Relaxed point defects in Sb2TeSe2 (R-3m)

Each is one defect in a periodic cell, named by the atoms that it adds and removes. Nearby atoms may have rearranged, and its site needn't be the most stable one. Unless it was free, the lattice is the bulk crystal's, which may come from another functional.

One interstitial Te atom (Sb20Se20Te11, charge -2), relaxed in HSE06:
51
Lattice="10.2912 -3.565 0 -4.1165 2.3767 -9.8618 0 14.2599 0" pbc="T T T"
Te -2.091 5.998 -9.796
Te 2.141 6.041 -9.769
Te 4.135 2.483 -9.689
Te 5.995 7.301 -8.185
Sb 6.213 1.49 -7.955
Sb 0.003 4.637 -8
Sb 2.156 1.279 -7.908
Sb 4.028 11.978 -7.927
Sb 1.76 8.329 -7.817
Sb -2.109 15.386 -7.781
Sb 3.991 5.232 -7.661
Sb -0.053 11.906 -7.677
Sb -2.245 8.646 -7.541
Se 4.02 -0.072 -6.476
Se -1.942 3.396 -6.49
Se 1.971 3.47 -6.399
Se -0.148 7.229 -6.417
Se 6.236 3.63 -6.269
Se 1.951 10.874 -6.349
Se 6.13 11.046 -6.286
Se -0.117 14.167 -6.338
Se 3.328 7.192 -5.928
Se -1.744 10.657 -5.767
Sb 6.012 8.258 -5.588
Se 0.024 1.947 -3.859
Se 8.457 2.099 -3.867
Se 2.022 5.41 -3.699
Se 5.884 5.984 -3.663
Se 0.125 9.403 -3.663
Se 4.056 9.847 -3.691
Se 4.198 2.237 -3.623
Se 2.064 13.145 -3.56
Se 6.224 -1.073 -3.531
Se 8.09 9.642 -3.415
Sb -0.01 4.341 -2.411
Sb 8.506 4.449 -2.429
Sb 2.127 8.398 -2.276
Sb 2.067 1.155 -2.21
Sb 6.11 1.154 -2.161
Sb 4.051 4.873 -2.107
Sb 3.971 11.931 -2.143
Sb 8.223 -2.362 -2.044
Sb 6.183 8.29 -1.855
Sb -0.088 11.909 -1.897
Te 0.117 6.768 -0.772
Te 8.183 6.998 -0.273
Te 1.997 10.592 -0.3
Te 4.152 0.054 -0.101
Te 3.988 7.1 -0.12
Te 0.02 14.247 -0.085
Te 6.088 10.693 -0.037
